Relaxed structures: P21/m HfSe3(101) on Pbca ZnSb(100)

3 cells of HfSe3(101) on 2 of ZnSb(100), with [010] along [011]; the film is strained by +1.4% and −4.4% in the plane and +1.5% along its normal. The learned potential PET-MAD placed the film on the substrate, for up to three pairs of terminations. DFT then relaxed up to 6 Å on each side of the interface, with the rest of the substrate held and the rest of the film rigid, and the same atoms of each slab alone.

The interface (30 Hf, 64 Sb, 90 Se and 64 Zn atoms), relaxed in r2SCAN+rVV10:
248
Lattice="7.6915 8.0971 0 -7.6915 8.0971 0 0 0 60.48" pbc="T T F"
Sb -0.678 0.849 6.909
Sb -3.175 4.879 6.901
Sb 4.516 4.879 6.901
Sb -0.679 8.946 6.909
Zn 0.891 2.4 8.227
Zn -4.738 6.443 8.221
Zn 2.954 6.443 8.221
Zn 0.891 10.497 8.227
Zn -1.18 5.238 8.557
Zn -2.667 9.285 8.568
Zn 5.024 9.285 8.568
Zn -1.18 13.335 8.557
Sb 0.544 7.261 8.858
Sb -4.393 11.305 8.863
Sb 3.299 11.305 8.863
Sb 0.543 15.358 8.858
Sb -0.656 3.211 10.295
Sb -3.192 7.256 10.296
Sb 4.499 7.256 10.296
Sb -0.656 11.309 10.295
Zn 0.803 1.007 10.957
Zn -4.651 5.053 10.959
Zn 3.041 5.053 10.959
Zn 0.803 9.104 10.957
Zn -0.798 7.056 11.409
Zn -3.046 11.104 11.413
Zn 4.645 11.104 11.413
Zn -0.798 15.153 11.409
Sb 0.639 4.934 12.069
Sb -4.485 8.983 12.069
Sb 3.206 8.983 12.069
Sb 0.639 13.031 12.069
Sb -0.639 0.886 13.403
Sb -3.206 4.934 13.403
Sb 4.485 4.934 13.403
Sb -0.639 8.983 13.403
Zn 0.808 3.025 14.044
Zn -4.654 7.073 14.044
Zn 3.038 7.073 14.044
Zn 0.808 11.122 14.044
Zn -0.808 5.072 14.525
Zn -3.038 9.121 14.525
Zn 4.654 9.121 14.525
Zn -0.808 13.169 14.525
Sb 0.639 7.211 15.166
Sb -4.485 11.26 15.166
Sb 3.206 11.26 15.166
Sb 0.639 15.309 15.166
Sb -0.639 3.163 16.5
Sb -3.206 7.211 16.5
Sb 4.485 7.211 16.5
Sb -0.639 11.26 16.5
Zn 0.808 1.024 17.14
Zn -4.654 5.072 17.14
Zn 3.038 5.072 17.14
Zn 0.808 9.121 17.14
Zn -0.808 7.073 17.622
Zn -3.038 11.122 17.622
Zn 4.654 11.122 17.622
Zn -0.808 15.17 17.622
Sb 0.639 4.934 18.263
Sb -4.485 8.983 18.263
Sb 3.206 8.983 18.263
Sb 0.639 13.031 18.263
Sb -0.639 0.886 19.597
Sb -3.206 4.934 19.597
Sb 4.485 4.934 19.597
Sb -0.639 8.983 19.597
Zn 0.808 3.025 20.238
Zn -4.654 7.073 20.238
Zn 3.038 7.073 20.238
Zn 0.808 11.122 20.238
Zn -0.808 5.072 20.72
Zn -3.038 9.121 20.72
Zn 4.654 9.121 20.72
Zn -0.808 13.169 20.72
Sb 0.639 7.211 21.36
Sb -4.485 11.26 21.36
Sb 3.206 11.26 21.36
Sb 0.639 15.309 21.36
Sb -0.639 3.163 22.694
Sb -3.206 7.211 22.694
Sb 4.485 7.211 22.694
Sb -0.639 11.26 22.694
Zn 0.808 1.024 23.334
Zn -4.654 5.072 23.334
Zn 3.038 5.072 23.334
Zn 0.808 9.121 23.334
Zn -0.808 7.073 23.817
Zn -3.038 11.122 23.817
Zn 4.654 11.122 23.817
Zn -0.808 15.17 23.817
Sb 0.639 4.934 24.457
Sb -4.485 8.983 24.457
Sb 3.206 8.983 24.457
Sb 0.639 13.031 24.457
Sb -3.171 4.987 25.744
Sb -0.707 0.849 25.786
Sb 4.477 4.964 25.764
Sb -0.674 8.907 25.8
Zn 0.769 2.947 26.326
Zn 0.727 11.065 26.378
Zn -4.649 7.095 26.463
Zn 3.016 7.065 26.479
Zn -0.795 5.033 26.928
Zn -0.83 13.121 26.905
Zn 4.638 9.063 26.983
Zn -3.056 9.172 26.959
Sb -4.606 11.308 27.449
Sb 3.152 11.27 27.387
Sb 0.64 7.186 27.614
Sb 0.611 15.303 27.591
Sb -0.796 11.11 28.793
Sb -0.738 3.235 28.984
Sb -3.23 7.342 29.034
Zn -4.745 5.203 29.106
Sb 4.366 7.374 29.129
Zn 0.876 1.177 29.282
Zn 1.027 9.257 29.346
Zn 3.104 5.005 29.513
Zn 4.51 10.691 29.67
Sb -4.371 9.717 30.212
Sb 0.615 13.036 30.221
Zn -0.962 15.113 30.181
Zn -0.935 7.125 30.297
Zn -2.76 11.957 30.506
Sb 0.676 5.074 30.594
Sb 3.027 9.061 31.011
Se -1.271 8.841 32.297
Se 1.299 11.702 32.385
Se 0.237 15.456 32.42
Se -3.899 6.166 32.46
Se -2.055 12.323 32.812
Se -4.66 9.561 32.867
Se 0.621 4.072 33.038
Se 3.183 6.744 33.492
Se 5.559 9.511 33.809
Hf 5.832 6.725 33.95
Hf 0.593 1.415 34.042
Hf 3.166 3.988 33.989
Se -2.808 5.195 34.343
Se -0.287 7.936 34.276
Hf -3.013 7.918 34.385
Hf -0.37 10.685 34.361
Hf 2.174 13.232 34.434
Se 2.253 10.582 34.688
Se -5.486 7.681 35.459
Se -2.85 10.41 35.484
Se -0.31 13.172 35.491
Se 3.914 5.897 35.673
Se 1.47 3.097 35.791
Se 6.498 8.562 35.776
Se 3.3 9.462 36.9
Se -1.795 4.042 36.96
Se 0.752 6.74 36.961
Se -2.547 7.452 37.132
Se -0.008 10.159 37.151
Se 2.592 12.864 37.176
Se -5.112 9.991 38.241
Se -2.548 12.69 38.241
Se 0.016 15.389 38.241
Hf -4.982 7.223 38.291
Hf -2.419 9.921 38.291
Hf 0.145 12.621 38.291
Hf -0.965 5.807 38.834
Hf 1.599 8.506 38.834
Hf 4.163 11.205 38.834
Se -0.837 3.036 38.876
Se 1.727 5.736 38.876
Se 4.29 8.434 38.876
Se -3.398 5.568 39.969
Se -0.835 8.267 39.969
Se 1.729 10.966 39.969
Se -4.164 9.004 40.174
Se -1.6 11.703 40.174
Se 0.963 14.402 40.174
Se 0.272 1.855 41.418
Se 2.836 4.554 41.418
Se 5.4 7.253 41.418
Se -0.485 5.287 41.623
Se 2.079 7.986 41.623
Se 4.642 10.685 41.623
Se -3.047 7.816 42.707
Se -0.483 10.515 42.707
Se 2.081 13.214 42.707
Hf -2.917 5.048 42.757
Hf -0.353 7.747 42.757
Hf 2.211 10.446 42.757
Hf 1.101 3.633 43.3
Hf 3.664 6.332 43.3
Se -6.463 8.959 43.342
Hf 6.228 9.031 43.3
Se -3.9 11.658 43.342
Se -1.336 14.357 43.342
Se -1.333 3.394 44.435
Se 1.231 6.093 44.435
Se 3.794 8.792 44.435
Se -2.099 6.829 44.64
Se 0.465 9.528 44.64
Se 3.029 12.227 44.64
Se -5.354 7.778 45.884
Se -2.79 10.477 45.884
Se -0.226 13.176 45.884
Se 1.58 3.112 46.089
Se 4.144 5.812 46.089
Se 6.708 8.511 46.089
Hf -0.852 2.874 47.223
Se -0.981 5.642 47.173
Hf 1.712 5.573 47.223
Se 1.582 8.341 47.173
Hf 4.276 8.272 47.223
Se 4.146 11.04 47.173
Se -4.398 6.785 47.808
Se -1.834 9.484 47.808
Hf -4.526 9.556 47.766
Se 0.729 12.183 47.808
Hf -1.962 12.255 47.766
Hf 0.602 14.954 47.766
Se 0.725 1.229 48.902
Se 3.288 3.929 48.902
Se 5.852 6.627 48.902
Se -0.03 4.663 49.089
Se 2.534 7.362 49.089
Se 5.098 10.061 49.089
Se -3.154 5.545 50.467
Se -0.59 8.244 50.467
Se -4.064 9.068 50.525
Se 1.974 10.943 50.467
Se -1.5 11.767 50.525
Se 1.064 14.466 50.525
Se 1.052 3.444 51.69
Se 3.616 6.143 51.69
Hf -6.483 8.804 51.741
Se 6.18 8.842 51.69
Hf -3.919 11.503 51.741
Hf -1.355 14.202 51.741
Hf -2.566 7.57 52.199
Hf -0.002 10.269 52.199
Hf 2.562 12.968 52.199
Se -2.402 4.824 52.586
Se 0.162 7.523 52.586
Se 2.725 10.222 52.586
Se -4.86 7.207 53.452
Se -2.296 9.906 53.452
Se 0.268 12.605 53.452
Se 2.018 2.495 53.621
Se 4.582 5.194 53.621
Se 7.145 7.893 53.621

The strained slab of P21/m HfSe3(101) alone (30 Hf and 90 Se atoms), relaxed in r2SCAN+rVV10:
120
Lattice="7.6915 8.0971 0 -7.6915 8.0971 0 0 0 34.56" pbc="T T F"
Se -3.942 6.19 6.699
Se -1.378 8.888 6.699
Se 1.186 11.587 6.699
Se -4.724 9.545 6.857
Se -2.16 12.243 6.858
Se 0.404 14.943 6.858
Se 0.505 3.827 7.715
Se 3.07 6.524 7.708
Se 5.633 9.224 7.711
Hf 0.668 1.083 8.113
Hf 3.232 3.781 8.113
Hf 5.796 6.481 8.112
Se -2.95 5.225 8.611
Se -0.386 7.924 8.611
Hf -3.111 7.957 8.582
Se 2.178 10.623 8.611
Hf -0.547 10.656 8.582
Hf 2.017 13.355 8.582
Se 1.253 3.11 9.841
Se 3.814 5.812 9.838
Se -5.526 7.691 9.791
Se 6.379 8.509 9.839
Se -2.962 10.391 9.791
Se -0.398 13.089 9.791
Se -1.868 4.008 11.215
Se 0.696 6.707 11.215
Se 3.26 9.406 11.215
Se -2.62 7.434 11.406
Se -0.057 10.133 11.406
Se 2.507 12.832 11.406
Hf -5.055 7.201 12.544
Hf -2.491 9.9 12.544
Se -5.184 9.969 12.494
Hf 0.073 12.599 12.544
Se -2.621 12.668 12.494
Se -0.057 15.367 12.494
Se -0.91 3.014 13.129
Se 1.654 5.714 13.129
Hf -1.037 5.785 13.087
Se 4.218 8.413 13.129
Hf 1.527 8.484 13.087
Hf 4.09 11.183 13.087
Se -3.471 5.546 14.222
Se -0.907 8.245 14.222
Se 1.657 10.944 14.222
Se -4.237 8.982 14.427
Se -1.673 11.681 14.427
Se 0.891 14.38 14.427
Se 0.2 1.833 15.671
Se 2.764 4.532 15.671
Se 5.327 7.231 15.671
Se -0.558 5.265 15.876
Se 2.006 7.964 15.876
Se 4.57 10.663 15.876
Hf -2.99 5.026 17.01
Hf -0.426 7.726 17.01
Se -3.119 7.794 16.96
Hf 2.138 10.425 17.01
Se -0.555 10.493 16.96
Se 2.009 13.193 16.96
Hf 1.028 3.611 17.553
Hf 3.592 6.31 17.553
Se -6.536 8.938 17.595
Hf 6.156 9.009 17.553
Se -3.972 11.636 17.595
Se -1.408 14.336 17.595
Se -1.406 3.372 18.688
Se 1.158 6.071 18.688
Se 3.722 8.77 18.688
Se -2.171 6.808 18.893
Se 0.392 9.507 18.893
Se 2.956 12.206 18.893
Se -5.427 7.756 20.137
Se -2.863 10.455 20.137
Se -0.299 13.154 20.137
Se 1.508 3.091 20.342
Se 4.071 5.79 20.342
Se 6.635 8.489 20.342
Se -1.054 5.62 21.426
Se 1.51 8.319 21.426
Se 4.074 11.018 21.426
Hf -0.924 2.852 21.476
Hf 1.639 5.551 21.476
Hf 4.203 8.25 21.476
Hf -4.598 9.534 22.019
Hf -2.034 12.233 22.019
Hf 0.529 14.932 22.019
Se -4.471 6.763 22.061
Se -1.907 9.462 22.061
Se 0.657 12.161 22.061
Se 0.652 1.208 23.155
Se 3.216 3.907 23.155
Se 5.78 6.606 23.155
Se -0.102 4.641 23.342
Se 2.462 7.34 23.342
Se 5.026 10.039 23.342
Se -3.226 5.523 24.72
Se -0.662 8.222 24.72
Se 1.901 10.921 24.72
Se -4.136 9.046 24.778
Se -1.572 11.745 24.778
Se 0.991 14.444 24.778
Se 0.98 3.422 25.943
Se 3.544 6.121 25.943
Se 6.107 8.82 25.943
Hf -6.555 8.782 25.994
Hf -3.991 11.481 25.994
Hf -1.427 14.18 25.994
Hf -2.639 7.548 26.452
Hf -0.075 10.247 26.452
Hf 2.489 12.946 26.452
Se -2.475 4.802 26.839
Se 0.089 7.501 26.839
Se 2.653 10.2 26.839
Se -4.932 7.185 27.705
Se -2.369 9.884 27.705
Se 0.195 12.583 27.705
Se 1.945 2.473 27.874
Se 4.509 5.172 27.874
Se 7.073 7.871 27.874

The interface (30 Hf, 64 Sb, 90 Se and 64 Zn atoms), relaxed in r2SCAN+rVV10:
248
Lattice="7.6915 8.0971 0 -7.6915 8.0971 0 0 0 64" pbc="T T F"
Sb -0.678 0.849 6.788
Sb -3.175 4.879 6.78
Sb 4.516 4.879 6.78
Sb -0.679 8.946 6.788
Zn 0.891 2.4 8.107
Zn -4.738 6.443 8.1
Zn 2.954 6.443 8.1
Zn 0.891 10.497 8.107
Zn -1.18 5.238 8.436
Zn -2.667 9.285 8.447
Zn 5.024 9.285 8.447
Zn -1.18 13.335 8.436
Sb 0.544 7.261 8.738
Sb -4.393 11.305 8.743
Sb 3.299 11.305 8.743
Sb 0.543 15.358 8.738
Sb -0.656 3.211 10.175
Sb -3.192 7.256 10.175
Sb 4.499 7.256 10.175
Sb -0.656 11.309 10.175
Zn 0.803 1.007 10.837
Zn -4.651 5.053 10.838
Zn 3.041 5.053 10.838
Zn 0.803 9.104 10.837
Zn -0.798 7.056 11.289
Zn -3.046 11.104 11.292
Zn 4.645 11.104 11.292
Zn -0.798 15.153 11.289
Sb 0.639 4.934 11.948
Sb -4.485 8.983 11.948
Sb 3.206 8.983 11.948
Sb 0.639 13.031 11.948
Sb -0.639 0.886 13.283
Sb -3.206 4.934 13.283
Sb 4.485 4.934 13.283
Sb -0.639 8.983 13.283
Zn 0.808 3.025 13.923
Zn -4.654 7.073 13.923
Zn 3.038 7.073 13.923
Zn 0.808 11.122 13.923
Zn -0.808 5.072 14.405
Zn -3.038 9.121 14.405
Zn 4.654 9.121 14.405
Zn -0.808 13.169 14.405
Sb 0.639 7.211 15.045
Sb -4.485 11.26 15.045
Sb 3.206 11.26 15.045
Sb 0.639 15.309 15.045
Sb -0.639 3.163 16.38
Sb -3.206 7.211 16.38
Sb 4.485 7.211 16.38
Sb -0.639 11.26 16.38
Zn 0.808 1.024 17.02
Zn -4.654 5.072 17.02
Zn 3.038 5.072 17.02
Zn 0.808 9.121 17.02
Zn -0.808 7.073 17.502
Zn -3.038 11.122 17.502
Zn 4.654 11.122 17.502
Zn -0.808 15.17 17.502
Sb 0.639 4.934 18.142
Sb -4.485 8.983 18.142
Sb 3.206 8.983 18.142
Sb 0.639 13.031 18.142
Sb -0.639 0.886 19.477
Sb -3.206 4.934 19.477
Sb 4.485 4.934 19.477
Sb -0.639 8.983 19.477
Zn 0.808 3.025 20.117
Zn -4.654 7.073 20.117
Zn 3.038 7.073 20.117
Zn 0.808 11.122 20.117
Zn -0.808 5.072 20.599
Zn -3.038 9.121 20.599
Zn 4.654 9.121 20.599
Zn -0.808 13.169 20.599
Sb 0.639 7.211 21.239
Sb -4.485 11.26 21.239
Sb 3.206 11.26 21.239
Sb 0.639 15.309 21.239
Sb -0.639 3.163 22.574
Sb -3.206 7.211 22.574
Sb 4.485 7.211 22.574
Sb -0.639 11.26 22.574
Zn 0.808 1.024 23.214
Zn -4.654 5.072 23.214
Zn 3.038 5.072 23.214
Zn 0.808 9.121 23.214
Zn -0.808 7.073 23.696
Zn -3.038 11.122 23.696
Zn 4.654 11.122 23.696
Zn -0.808 15.17 23.696
Sb 0.639 4.934 24.336
Sb -4.485 8.983 24.336
Sb 3.206 8.983 24.336
Sb 0.639 13.031 24.336
Sb 4.577 4.944 25.64
Sb -0.701 9.039 25.638
Sb -0.621 0.902 25.66
Sb -3.283 4.971 25.655
Zn 0.789 3.04 26.32
Zn 3.216 7.104 26.322
Zn 0.856 11.115 26.311
Zn -4.688 7.109 26.387
Zn -0.878 5.116 26.693
Zn 4.704 9.225 26.805
Zn -3.046 9.07 26.909
Zn -0.74 13.18 26.86
Sb 0.717 7.25 27.282
Sb -4.478 11.302 27.379
Sb 3.213 11.295 27.493
Sb 0.622 15.39 27.529
Sb -0.644 3.354 28.761
Zn 2.911 5.376 28.891
Sb 4.551 7.408 28.864
Sb -0.506 11.4 28.9
Sb -3.448 7.409 29.043
Zn 1.153 9.356 29.031
Zn 2.743 13.286 29.213
Zn -0.969 7.167 29.34
Zn 0.671 1.098 29.511
Zn -2.911 11.433 29.83
Zn -0.754 14.931 30.063
Zn 5.123 10.327 30.244
Sb 0.685 5.357 30.264
Sb -4.62 9.624 30.627
Sb 3.026 8.911 30.766
Sb 0.774 12.99 30.862
Se 6.791 8.882 31.582
Se 4.683 5.28 31.73
Se 1.48 3.579 31.951
Se -4.432 9.554 33.294
Se -1.865 12.329 33.554
Hf 0.549 1.586 33.841
Hf 5.873 7.015 33.832
Se 0.757 15.06 33.756
Hf 3.144 4.371 33.936
Se 3.26 6.83 34.646
Se 5.764 9.483 34.742
Se 0.682 4.033 34.922
Se -3.111 8.423 36.143
Se 1.982 13.84 36.081
Se -0.585 11.142 36.157
Se -6.488 9.159 36.42
Se -3.948 11.8 36.434
Se -1.403 14.535 36.421
Se 3.714 8.938 37.432
Se -1.449 3.549 37.467
Hf 1.265 3.541 37.549
Hf 3.842 6.228 37.494
Se 1.148 6.269 37.45
Hf 6.42 8.934 37.499
Hf -4.895 7.489 38.032
Hf 0.257 12.921 38.041
Se -2.193 7.481 38.105
Hf -2.323 10.2 38.073
Se 0.389 10.18 38.081
Se 2.924 12.896 38.145
Se -4.788 9.986 39.178
Se -2.224 12.686 39.178
Se 0.339 15.385 39.178
Se -0.427 2.626 39.383
Se 2.137 5.325 39.383
Se 4.701 8.024 39.383
Se -1.118 6.274 40.628
Se 1.446 8.973 40.628
Se 4.01 11.672 40.628
Se -4.439 7.006 40.832
Se -1.875 9.705 40.832
Se 0.689 12.404 40.832
Se 0.691 1.439 41.916
Se 3.255 4.138 41.916
Se 5.819 6.837 41.916
Hf -4.307 9.467 41.966
Hf -1.743 12.166 41.966
Hf 0.82 14.865 41.966
Hf -2.853 5.353 42.509
Hf -0.29 8.052 42.509
Hf 2.274 10.751 42.509
Se -0.162 5.281 42.551
Se 2.402 7.98 42.551
Se 4.966 10.679 42.551
Se -2.723 7.812 43.644
Se -0.159 10.511 43.644
Se 2.405 13.21 43.644
Se -6.053 8.549 43.849
Se -3.489 11.248 43.849
Se -0.925 13.947 43.849
Se 0.947 4.1 45.094
Se 3.511 6.799 45.094
Se 6.075 9.498 45.094
Se -2.374 4.832 45.298
Se 0.19 7.531 45.298
Se 2.754 10.23 45.298
Hf -2.242 7.293 46.432
Se -4.935 7.362 46.382
Hf 0.322 9.992 46.432
Se -2.371 10.061 46.382
Hf 2.886 12.691 46.432
Se 0.192 12.76 46.382
Se 1.903 3.107 47.017
Hf -0.788 3.178 46.975
Se 4.467 5.806 47.017
Hf 1.776 5.877 46.975
Se 7.031 8.505 47.017
Hf 4.34 8.576 46.975
Se -0.658 5.638 48.11
Se 1.906 8.337 48.11
Se 4.47 11.036 48.11
Se -3.987 6.375 48.315
Se -1.424 9.074 48.315
Se 1.14 11.773 48.315
Se -4.679 10.023 49.56
Se -2.115 12.722 49.56
Se 0.449 15.421 49.56
Se -0.309 2.658 49.764
Se 2.255 5.357 49.764
Se 4.819 8.056 49.764
Hf -0.199 5.126 50.891
Se -2.909 5.174 50.867
Hf 2.365 7.825 50.891
Se -0.345 7.873 50.867
Hf 4.929 10.524 50.891
Se 2.219 10.572 50.867
Hf -6.37 9.093 51.442
Hf -3.806 11.792 51.442
Hf -1.242 14.491 51.442
Se -3.668 9.067 51.465
Se -1.104 11.766 51.465
Se 1.46 14.465 51.465
Se 1.411 3.5 52.521
Se 3.975 6.199 52.521
Se 6.539 8.898 52.521
Se -1.957 4.203 52.786
Se 0.607 6.902 52.786
Se 3.171 9.601 52.786
Se -5.755 8.532 54.17
Se -3.191 11.231 54.17
Se -0.627 13.93 54.17
Hf 2.02 2.919 55.093
Hf 4.584 5.618 55.093
Hf 7.148 8.317 55.093
Se -0.693 2.931 55.48
Se 1.871 5.63 55.48
Se 4.434 8.329 55.48
Se 0.553 1.753 57.111
Se 3.117 4.452 57.111
Se 5.681 7.151 57.111

The strained slab of P21/m HfSe3(101) alone (30 Hf and 90 Se atoms), relaxed in r2SCAN+rVV10:
120
Lattice="7.6915 8.0971 0 -7.6915 8.0971 0 0 0 38.4" pbc="T T F"
Se 2.033 3.104 6.563
Se 4.595 5.804 6.563
Se 7.161 8.501 6.563
Se -4.402 10.018 8.18
Se -1.839 12.717 8.179
Se 0.726 15.416 8.182
Hf 0.578 1.92 8.59
Hf 3.141 4.619 8.59
Hf 5.705 7.318 8.59
Se 0.662 4.414 9.508
Se 3.226 7.113 9.508
Se 5.79 9.812 9.508
Se -5.711 6.042 10.881
Se -3.147 8.742 10.881
Se -0.584 11.441 10.881
Se 1.198 1.334 11.149
Se 3.762 4.033 11.149
Se 6.325 6.732 11.149
Hf 1.291 3.837 12.222
Se -1.409 3.854 12.186
Hf 3.855 6.536 12.222
Se 1.155 6.553 12.186
Hf 6.419 9.235 12.222
Se 3.719 9.252 12.186
Se -4.737 5.066 12.795
Hf -4.884 7.803 12.788
Se -2.173 7.765 12.795
Hf -2.32 10.502 12.788
Se 0.39 10.464 12.794
Hf 0.244 13.201 12.788
Se -4.772 10.275 13.906
Se -2.208 12.974 13.906
Se 0.356 15.673 13.906
Se -0.41 2.914 14.111
Se 2.154 5.613 14.111
Se 4.718 8.312 14.111
Se -3.665 3.863 15.355
Se -1.101 6.562 15.355
Se 1.462 9.261 15.355
Se -4.423 7.294 15.56
Se -1.859 9.993 15.56
Se 0.705 12.692 15.56
Se 0.707 1.727 16.644
Se 3.271 4.426 16.644
Se 5.835 7.125 16.644
Hf -4.291 9.755 16.694
Hf -1.727 12.454 16.694
Hf 0.837 15.153 16.694
Hf -2.837 5.641 17.237
Hf -0.273 8.34 17.237
Hf 2.291 11.039 17.237
Se -2.709 2.87 17.279
Se -0.146 5.569 17.279
Se 2.418 8.268 17.279
Se -2.707 8.101 18.372
Se -0.143 10.8 18.372
Se 2.421 13.499 18.372
Se -6.036 8.837 18.577
Se -3.473 11.536 18.577
Se -0.909 14.235 18.577
Se -1.6 1.689 19.822
Se 0.964 4.388 19.822
Se 3.528 7.087 19.822
Se -2.357 5.12 20.026
Se 0.206 7.819 20.026
Se 2.77 10.518 20.026
Se -4.919 7.65 21.11
Se -2.355 10.349 21.11
Se 0.209 13.048 21.11
Hf -2.225 7.581 21.16
Hf 0.338 10.28 21.16
Hf 2.902 12.979 21.16
Se -0.644 0.696 21.745
Se 1.92 3.395 21.745
Hf -0.772 3.466 21.703
Se 4.484 6.094 21.745
Hf 1.792 6.165 21.703
Hf 4.356 8.864 21.703
Se -0.642 5.926 22.838
Se 1.922 8.625 22.838
Se 4.486 11.324 22.838
Se -3.971 6.663 23.043
Se -1.407 9.362 23.043
Se 1.157 12.061 23.043
Se -7.226 7.612 24.288
Se -4.662 10.311 24.288
Se -2.099 13.01 24.288
Se -0.292 2.946 24.492
Se 2.272 5.645 24.492
Se 4.835 8.344 24.492
Hf -0.183 5.414 25.618
Se -2.893 5.462 25.595
Hf 2.381 8.113 25.618
Se -0.329 8.161 25.595
Hf 4.945 10.812 25.618
Se 2.235 10.86 25.595
Se -6.215 6.656 26.193
Hf -6.354 9.381 26.17
Se -3.651 9.355 26.193
Hf -3.79 12.08 26.17
Se -1.087 12.054 26.193
Hf -1.226 14.779 26.17
Se 1.427 3.788 27.248
Se 3.991 6.487 27.248
Se 6.555 9.186 27.248
Se -1.94 4.491 27.514
Se 0.623 7.19 27.514
Se 3.187 9.889 27.514
Se -5.738 8.82 28.898
Se -3.175 11.519 28.898
Se -0.611 14.218 28.898
Hf 2.037 3.207 29.821
Hf 4.601 5.906 29.821
Hf 7.164 8.605 29.821
Se -0.677 3.219 30.208
Se 1.887 5.918 30.208
Se 4.451 8.617 30.208
Se 0.569 2.041 31.839
Se 3.133 4.74 31.839
Se 5.697 7.439 31.839
